Relaxed structures: amorphous Zr76Mg24 oxynitride with 38% N

A learned potential made each cell by melting and quenching, and DFT then relaxed it at 0 K.

A cell of the glass, with its volume free (Mg9N22O36Zr30), relaxed in r2SCAN+rVV10:
97
Lattice="10.771 0 0 0 10.771 0 0 0 10.771" pbc="T T T"
N 7.966 6.344 0.071
O 5.204 6.625 0.107
O 1.937 9.182 0.118
N 0.655 3.773 0.153
Zr 0.243 10.274 0.347
N 5.933 3.924 0.482
Zr 3.604 7.957 0.468
O 9.315 9.085 0.555
O 6.659 9.336 0.589
N 2.676 6.081 0.8
O 8.526 1.032 0.913
O 8.638 3.578 1.019
Mg 1.948 1.766 1.117
Mg 6.681 7.443 1.204
Zr 4.568 5.084 1.589
O 3.526 0.727 1.71
Zr 5.027 2.006 1.814
Zr 1.465 4.578 1.801
Zr 7.911 10.156 1.915
N 0.307 0.741 1.966
N 3.15 3.424 2.023
Mg 7.265 4.363 2.147
Zr 9.683 2.432 2.448
N 4.256 8.227 2.44
O 6.372 6.039 2.544
O 0.984 6.275 3.018
Mg 3.544 10.145 3.021
O 6.571 0.641 3.077
O 0.122 3.789 3.201
O 9.379 9.401 3.213
N 5.444 3.459 3.262
O 1.8 9.311 3.301
O 8.186 3.364 3.54
Zr 2.453 7.437 3.532
O 6.952 8.715 3.467
O 3.955 5.851 3.617
O 9.347 6.224 3.898
Zr 0.276 10.521 3.895
Zr 5.592 7.208 4.013
O 9.832 1.405 4.302
Zr 3.752 3.881 4.394
Mg 6.744 2.451 4.486
Zr 9.002 8.014 4.736
O 4.356 10.744 4.718
O 1.7 0.976 4.844
Mg 8.21 4.863 4.842
Zr 0.363 5.551 4.868
Zr 6.273 10.245 4.886
N 1.711 3.988 5.242
O 7.233 6.608 5.33
N 2.005 7.137 5.507
Zr 0.302 2.37 5.661
N 10.386 9.51 5.749
N 5.165 8.289 5.849
O 7.061 1.013 5.892
O 9.757 4.121 5.947
O 7.082 3.768 6.018
N 4.206 2.688 6.097
O 7.773 9.181 6.057
O 4.031 5.265 6.152
Zr 3.22 0.871 6.278
N 10.128 6.811 6.378
Zr 3.626 7.164 6.879
Mg 5.519 4.317 6.976
Zr 0.712 8.271 7.041
Zr 6.79 7.6 7.092
Zr 2.629 3.823 7.157
O 2.48 9.718 7.173
N 9.836 1.521 7.275
N 1.746 1.948 7.348
Zr 9.142 10.311 7.348
Zr 7.946 2.482 7.352
Zr 9.766 5.267 7.749
O 5.424 6.353 8.02
N 0.835 4.379 8.122
O 7.976 6.277 8.223
O 4.237 0.729 8.461
N 2.348 7.209 8.495
O 6.308 3.461 8.609
N 10.356 9.253 8.617
O 7.537 0.897 8.71
O 7.448 8.93 8.658
Zr 0.303 2.476 8.918
N 8.959 3.537 8.994
O 3.459 4.198 9.061
Zr 2.653 10.292 9.089
Mg 4.668 2.578 9.349
Zr 1.816 5.583 9.599
O 10.45 6.327 9.558
Zr 6.021 10.423 9.618
Zr 6.477 5.473 9.708
O 4.35 9.224 9.731
Zr 8.962 7.837 9.757
N 1.294 0.906 9.996
Zr 7.556 2.463 10.418
N 5.785 1.311 10.736
Mg 9.569 4.858 10.694

A cell of the glass, with its volume free (Mg10N22O37Zr30), relaxed in r2SCAN+rVV10:
99
Lattice="10.8519 0 0 0 10.8519 0 0 0 10.8519" pbc="T T T"
O 4.437 1.982 0.293
Zr 8.788 1.556 0.513
O 2.429 4.777 0.5
N 0.389 7.478 0.457
Mg 6.851 8.387 0.47
O 3.353 7.371 0.734
Zr 2.5 0.687 0.788
Zr 0.899 3.434 0.811
O 6.113 4.646 0.867
Zr 10.191 9.493 0.957
O 1.284 9.961 1.216
Zr 8.156 5.099 1.413
O 6.147 10.046 1.403
N 10.29 4.777 1.452
Zr 5.001 6.411 1.78
O 9.109 0.091 1.922
O 2.517 2.443 1.973
Mg 4.437 3.126 1.968
O 8.148 3.052 1.956
O 7.066 6.983 1.969
Zr 2.67 8.564 2.185
O 10.751 2.214 2.266
O 3.507 10.505 2.298
Zr 0.046 6.588 2.361
O 9.805 8.343 2.665
N 4.509 7.987 3.127
N 4.615 4.907 3.204
Zr 5.247 10.534 3.249
O 9.085 5.853 3.326
N 1.724 7.212 3.35
O 5.412 1.725 3.424
Mg 10.116 0.71 3.535
Mg 7.287 2.187 3.495
Zr 9.947 3.82 3.53
Mg 1.554 2.122 3.615
Zr 8.115 7.799 3.729
N 1.119 4.369 3.892
O 1.074 0.15 4.018
N 6.786 9.33 4.097
Zr 2.69 5.659 4.231
O 8.403 0.884 4.484
N 7.829 3.67 4.771
Zr 6.056 4.837 4.819
N 10.484 2.476 5.042
N 6.947 6.709 5.086
Zr 5.191 8.132 5.105
N 4.28 10.311 5.218
O 2.591 2.029 5.361
O 9.051 8.626 5.532
Mg 4.65 1.788 5.632
Zr 2.189 10.639 5.592
O 4.364 6.317 5.681
Zr 7.681 10.333 5.748
O 1.312 8.781 5.893
Zr 1.264 3.47 6.129
O 5.057 3.685 6.136
Zr 8.76 2.362 6.161
N 2.096 5.404 6.273
O 6.658 1.12 6.446
O 6.37 8.913 6.834
Zr 7.845 7.108 6.962
Zr 10.529 9.307 7.038
Mg 2.132 7.372 7.085
N 9.154 0.177 7.294
Zr 3.91 4.935 7.339
Mg 4.98 10.346 7.254
N 1.225 0.097 7.546
O 10.556 2.959 7.578
O 9.339 5.899 7.588
O 3.662 8.822 7.608
O 4.534 1.28 7.785
O 2.59 3.395 7.827
O 7.875 3.401 7.946
N 6.151 6.274 7.934
Mg 6.308 2.248 8.11
N 9.01 8.414 8.186
O 0.888 8.102 8.556
O 3.339 6.451 8.735
Zr 5.119 7.862 8.732
Zr 0.115 1.274 8.809
Zr 9.493 4.271 8.823
Mg 2.283 9.677 8.788
O 5.01 3.725 8.959
Zr 8.238 10.19 9.102
Zr 3.474 2.183 9.23
O 0.344 5.394 9.467
N 6.22 9.451 9.461
Zr 9.896 7.158 9.575
Zr 6.355 5.123 9.698
N 7.262 1.192 10.018
N 3.483 10.736 10.022
N 9.922 0.058 10.173
N 1.573 1.973 10.183
N 8.365 5.513 10.213
O 9.941 2.855 10.297
Zr 1.955 6.363 10.308
O 5.644 6.908 10.536
Zr 5.52 0.167 10.64
O 8.691 8.537 10.742

A cell of the glass, with its volume free (Mg10N24O38Zr32), relaxed in r2SCAN+rVV10:
104
Lattice="10.9435 0 0 0 10.9435 0 0 0 10.9435" pbc="T T T"
Mg 1.486 2.759 0.045
Zr 4.646 0.799 0.104
Zr 1.179 7.674 0.131
N 3.561 3.43 0.162
Mg 9.238 5.146 0.287
Mg 5.73 3.676 0.38
O 0.262 1.083 0.453
Zr 3.499 5.458 0.463
Zr 5.196 8.418 0.675
Mg 9.565 2.497 0.835
N 5.541 5.954 0.808
N 10.383 6.783 0.942
O 9.395 9.692 0.963
O 2.973 0.944 1.214
O 5.436 2.223 1.534
O 5.443 10.313 1.494
O 2.077 6.352 1.734
O 8.127 1.562 1.926
Zr 1.262 0.091 2.043
N 1.201 8.979 2.014
O 1.435 3.293 2.116
N 9.629 4.076 2.214
Zr 0.337 5.264 2.408
Zr 3.438 2.696 2.467
O 3.98 4.715 2.62
Mg 10.252 8.038 2.554
Zr 8.856 10.732 2.571
N 4.784 7.936 2.688
Zr 5.649 5.978 2.942
Zr 2.719 7.957 3.044
O 7.585 6.355 3.141
Zr 6.572 1.874 3.186
N 10.594 0.613 3.274
O 4.705 1.058 3.58
O 2.143 1.281 3.578
Zr 5.25 9.815 3.704
O 9.18 9.087 3.806
Zr 8.622 4.653 3.878
O 7.149 10.908 3.871
N 10.207 6.328 3.966
Zr 0.501 2.535 4.095
N 6.73 3.69 4.058
N 3.222 9.76 4.255
O 1.159 4.57 4.41
O 3.558 3.049 4.631
Mg 8.208 7.549 4.665
N 2.375 7.01 4.848
O 5.066 5.832 4.945
Mg 10.471 10.2 4.9
O 9.664 3.157 5.021
N 6.19 8.565 5.175
Zr 3.451 1.024 5.262
Zr 3.19 4.887 5.333
Zr 0.518 6.354 5.604
O 9.104 0.289 5.805
O 7.787 5.633 5.792
O 5.349 0.198 5.878
N 0.937 1.799 6.005
O 0.519 8.855 5.957
Zr 2.558 8.92 6.003
Zr 7.422 10.109 6.028
Zr 6.32 4.117 6.197
Zr 5.329 7.239 6.539
Zr 9.816 1.936 6.705
N 8.678 8.414 6.653
O 1.77 5.18 6.925
O 7.319 2.43 6.958
N 4.471 4.681 7.031
N 2.976 10.598 7.123
O 3.87 2.054 7.163
N 3.609 7.931 7.54
Zr 8.45 6.42 7.567
N 10.583 6.612 7.627
Zr 10.435 8.703 7.786
Zr 5.05 0.51 7.936
Zr 1.676 1.199 7.91
O 6.948 10.653 7.888
O 9.652 3.527 8.056
N 6.542 7.326 8.13
N 10.701 0.493 8.174
O 7.066 4.713 8.157
Mg 3.022 6.137 8.273
Zr 3.913 3.399 8.808
Zr 0.397 4.587 8.772
N 1.813 3.069 8.867
Zr 7.619 2.845 8.98
Mg 7.029 9.123 9.063
Zr 3.071 9.31 9.139
O 9.064 9.243 9.316
N 5.602 2.098 9.445
O 3.21 0.554 9.502
O 4.462 5.354 9.471
N 1.006 9.065 9.5
O 8.635 6.283 9.691
O 5.168 10.01 9.727
Zr 6.524 6.051 9.833
O 1.762 5.9 9.875
Zr 10.033 0 10.02
O 8.739 1.533 10.111
O 10.711 3.921 10.616
O 7.492 4.12 10.666
O 6.967 8.024 10.734
N 3.386 8.009 10.79
Mg 8.946 7.975 10.861

A cell of the glass, with its volume free (Mg9N22O36Zr30), relaxed in r2SCAN+rVV10:
97
Lattice="10.7929 0 0 0 10.7929 0 0 0 10.7929" pbc="T T T"
N 10.15 2.185 0.038
N 5.23 5.111 0.216
N 7.503 7.22 0.318
O 9.086 10.096 0.32
N 6.12 2.273 0.412
N 2.651 3.532 0.431
Zr 3.396 6.007 0.864
N 1.156 9.759 0.886
Zr 0.544 7.345 1.031
Zr 3.197 9.397 1.098
N 8.234 4.186 1.188
N 6.319 10.164 1.232
Mg 5.983 8.039 1.421
O 3.802 0.57 1.697
Zr 6.287 3.917 1.73
O 10.417 5.611 1.77
Zr 8.468 6.319 2.035
N 4.133 7.599 1.963
Zr 2.813 2.319 2.117
Zr 8.168 9.622 2.167
Zr 9.229 2.402 2.265
O 1.974 6.012 2.327
N 9.952 8.27 2.299
Zr 5.805 0.879 2.607
N 9.478 0.372 2.924
O 7.286 2.299 2.938
O 4.627 3.042 2.878
O 7.277 7.897 2.986
Zr 0.406 9.876 2.966
O 1.451 1.103 3.142
O 6.845 5.416 3.098
N 2.334 9.153 3.468
O 2.13 3.562 3.639
Zr 0.507 5.018 3.609
N 10.155 3.165 3.789
Zr 3.057 7.307 3.846
N 6.953 10.456 3.861
O 9.37 6.069 4.225
O 4.555 0.942 4.423
Mg 6.314 8.587 4.585
O 1.301 6.488 4.785
Zr 8.738 0.166 4.872
Zr 1.083 2.078 4.909
Zr 4.398 3.33 4.966
Zr 7.522 5.599 4.994
Zr 3.413 10.138 5.043
N 10.271 9.497 5.148
N 4.282 8.247 5.216
Mg 10.433 7.452 5.283
O 6.224 4.073 5.371
O 3.726 5.169 5.499
Mg 9.439 3.095 5.763
Mg 5.933 0.594 5.918
O 0.458 4.006 5.865
O 6.642 7.085 5.88
O 2.703 2.789 6.015
N 1.964 0.409 6.054
O 10.242 1.275 6.121
O 7.739 1.716 6.096
O 7.385 9.896 6.327
O 8.447 4.544 6.551
Mg 4.554 6.646 6.604
O 5.067 2.273 6.709
Zr 2.081 4.674 6.896
Zr 0.421 10.14 6.885
O 4.381 10.484 7.038
O 10.572 7.156 7.208
Zr 6.828 3.313 7.321
Mg 6.81 8.351 7.439
Zr 3.16 1.421 7.626
O 2.759 6.443 7.612
Zr 8.162 0.261 7.906
Mg 9.425 5.68 8.005
O 1.893 9.071 7.993
O 5.289 7.4 8.349
O 5.505 4.502 8.363
O 8.016 7.112 8.399
Mg 3.926 8.971 8.386
N 2.828 3.466 8.454
O 0.516 4.887 8.637
Zr 1.232 7.271 8.622
N 9.917 10.197 8.585
N 7.262 1.844 8.794
O 1.393 1.253 9.021
N 7.063 9.764 9.02
O 8.015 4.551 9.052
O 4.314 1.404 9.332
Zr 6.475 6.082 9.463
Zr 1.194 3.256 9.734
Zr 8.597 8.52 9.833
Zr 4.442 3.389 9.858
O 10.388 7.389 10.049
Zr 5.859 0.283 10.173
O 4.234 9.662 10.19
Zr 0.007 0.197 10.335
Zr 8.209 2.993 10.28
N 2.309 7.265 10.555

A cell of the glass, with its volume free (Mg10N22O37Zr30), relaxed in r2SCAN+rVV10:
99
Lattice="10.8016 0 0 0 10.8016 0 0 0 10.8016" pbc="T T T"
O 9.46 6.358 0.066
Zr 8.559 1.705 0.186
Mg 3.667 2.917 0.166
O 1.6 9.423 0.162
N 7.214 3.427 0.339
O 1.186 6.711 0.415
O 3.94 7.04 0.375
N 9.21 9.037 0.537
O 4.189 10.16 0.59
O 6.482 8.51 0.73
Mg 8.871 4.644 0.782
O 7.167 0.488 1
Mg 5.266 0.915 1.3
Zr 0.62 2.75 1.258
O 2.278 1.531 1.472
O 6.259 5.908 1.56
Mg 2.605 6.033 1.625
O 9.401 2.637 1.832
O 4.617 2.861 1.823
Zr 10.181 7.307 1.753
Zr 2.399 10.228 1.809
Zr 5.016 7.738 2.006
Zr 7.818 9.568 2.045
Zr 6.234 3.952 2.081
O 2.065 4.187 2.168
N 9.567 5.376 2.667
O 4.112 0.627 3.039
O 4.083 6.087 2.998
O 1.15 6.741 3.009
N 3.436 8.777 3.006
N 0.839 9.635 3.111
O 8.76 0.241 3.167
N 8.934 8.216 3.349
Zr 3.041 2.401 3.388
N 6.18 9.074 3.42
O 7.016 2.727 3.549
N 0.539 2.726 3.553
Zr 0.5 4.865 3.622
Zr 9.061 2.127 3.804
Zr 1.86 8.225 4.246
Mg 8.324 5.438 4.294
Zr 10.048 9.914 4.428
Zr 4.591 10.008 4.403
N 4.314 3.377 4.739
Zr 4.344 5.375 4.823
Zr 7.434 8.221 4.906
N 6.37 5.346 4.975
O 2.386 1.382 5.114
O 8.592 3.682 5.214
N 10.079 1.019 5.393
N 0.294 4.632 5.625
O 2.68 6.609 5.575
Zr 0.754 2.466 5.693
Zr 6.438 3.123 5.688
O 3.083 9.243 5.77
O 5.046 0.436 5.906
N 0.426 8.711 5.901
N 8.419 9.595 5.994
O 8.457 6.646 6.081
N 5.768 8.173 6.294
O 7.397 1.44 6.433
Mg 3.689 1.734 6.592
Mg 1.202 6.032 6.767
Mg 6.44 10.267 6.865
Zr 9.375 4.496 7.021
Zr 3.928 7.699 6.977
O 4.603 5.692 7.143
Zr 6.626 6.109 7.113
Zr 9.063 0.646 7.259
O 2.091 3.043 7.309
Zr 9.803 8.108 7.262
Zr 1.804 9.864 7.413
O 10.153 2.686 7.484
O 4.966 2.933 7.511
N 7.301 4.242 7.584
N 10.277 6.101 7.968
O 0.327 0.39 8.077
O 2.971 0.63 8.166
Zr 3.316 4.277 8.42
O 2.244 6.026 8.481
N 3.351 8.851 8.518
O 0.677 8.578 8.613
N 8.978 9.579 8.579
O 6.173 9.974 8.836
O 7.983 1.648 9.046
O 6.761 6.963 9.049
Zr 0.675 2.311 9.064
Zr 6.355 2.979 9.116
Zr 4.331 10.511 9.431
O 4.843 4.39 9.843
Zr 0.295 5.549 9.811
Zr 7.529 8.707 9.792
N 2.068 3.561 9.989
Mg 2.406 7.793 10.008
O 4.954 1.64 10.101
Zr 10.605 9.908 10.059
N 10.258 3.709 10.292
Mg 5.6 6.1 10.474
N 10.698 1.113 10.694

A cell of the glass, with its volume free (Mg10N24O38Zr32), relaxed in r2SCAN+rVV10:
104
Lattice="10.951 0 0 0 10.951 0 0 0 10.951" pbc="T T T"
Zr 9.25 9.999 0.046
O 7.132 9.067 0.062
O 5.411 1.042 0.183
Zr 9.456 4.186 0.38
N 3.474 9.125 0.425
O 0.19 2.952 0.491
Mg 5.416 10.033 0.496
O 0.172 8.987 0.572
N 7.475 3.659 0.711
N 9.569 6.266 0.763
Zr 1.771 10.369 0.864
O 8.589 0.72 0.999
N 1.745 6.305 1.107
Zr 6.858 1.738 1.434
O 4.471 5.938 1.509
O 7.051 6.773 1.75
O 0.122 0.293 1.974
N 8.891 9.134 2.013
O 5.281 3.03 2.121
Zr 3.286 7.773 2.101
Mg 0.645 2.382 2.339
O 2.449 0.95 2.437
O 6.104 10.652 2.398
Zr 5.937 4.936 2.54
N 10.151 4.235 2.558
Mg 10.807 8.586 2.552
N 1.877 9.185 2.684
Zr 1.015 5.394 2.836
Zr 8.919 6.262 2.819
Zr 7.011 8.811 2.869
Zr 9.184 0.1 3.013
N 2.442 3.828 3.066
Zr 3.749 2.3 3.177
O 4.894 8.233 3.309
N 7.737 1.701 3.368
N 7.746 4.812 3.772
N 10.649 6.843 3.761
Zr 1.348 10.805 3.878
O 10.566 1.674 4.025
Zr 8.987 3.198 4.027
N 2.636 6.787 4.237
O 10.587 9.834 4.243
N 5.194 4.954 4.437
O 7.54 7.341 4.352
N 7.866 10.027 4.453
Zr 6.408 0.571 4.672
N 4.631 1.762 4.959
Zr 3.149 4.965 4.954
Mg 0.917 8.067 5.077
O 1.052 4.277 5.196
Zr 4.071 8.225 5.282
O 1.9 1.203 5.399
O 2.427 9.591 5.367
Mg 10.453 5.535 5.453
Zr 6.914 5.596 5.518
N 5.176 9.962 5.723
Mg 6.953 8.671 5.811
Mg 9.377 10.086 5.887
Zr 0.336 2.468 6.036
N 9.497 3.595 6.049
Zr 3.588 0.301 6.244
O 7.23 1.435 6.327
O 5.731 7.127 6.273
O 0.502 6.784 6.531
O 10.793 9.095 6.72
Mg 5.691 2.68 6.804
O 8.906 6.077 6.797
O 10.11 0.706 6.987
N 3.304 5.112 7.054
O 8.204 8.904 7.237
O 6.329 4.556 7.331
O 3.565 7.803 7.341
O 4.014 1.979 7.624
Zr 9.783 7.647 7.743
Zr 1.868 6.392 7.935
N 0.746 2.992 7.974
Mg 2.782 3.44 7.955
Zr 8.399 1.329 8.062
Zr 9.776 4.401 8.059
Zr 4.977 6.148 8.107
Zr 0.775 10.246 8.148
N 2.754 10.67 8.188
O 6.357 2.035 8.751
Mg 6.954 9.274 8.891
N 0.095 5.768 9.05
N 1.2 8.405 8.997
O 6.332 7.341 9.135
Zr 3.365 8.782 9.239
N 9.016 2.915 9.255
O 5.134 10.069 9.255
O 8.269 10.746 9.26
Zr 4.321 0.975 9.417
N 3.309 6.613 9.544
Zr 6.896 3.789 9.608
O 8.269 5.35 9.555
O 9.275 8.136 9.736
O 5.169 4.781 9.835
O 0.144 0.174 9.924
Zr 1.014 2.157 9.884
O 2.667 3.51 9.93
O 2.609 1.004 10.622
Zr 0.317 7.096 10.681
Zr 7.712 7.068 10.733
Zr 3.351 5.175 10.931
